Relaxed crystal structures

MgVN2 (P63/mmc), relaxed in r2SCAN:
{"group": "P6_3/mmc", "cell": {"a": 2.864, "c": 10.253}, "sites": [["Mg", "2a", 0, 0, 0], ["V", "2c", "1/3", "2/3", 0.25], ["N", "4f", "1/3", "2/3", 0.6325]]}

NaNbN2 (P63/mmc), relaxed in r2SCAN:
{"group": "P6_3/mmc", "cell": {"a": 3.124, "c": 11.326}, "sites": [["Nb", "2a", 0, 0, 0], ["Na", "2c", "1/3", "2/3", 0.25], ["N", "4f", "1/3", "2/3", 0.5963]]}
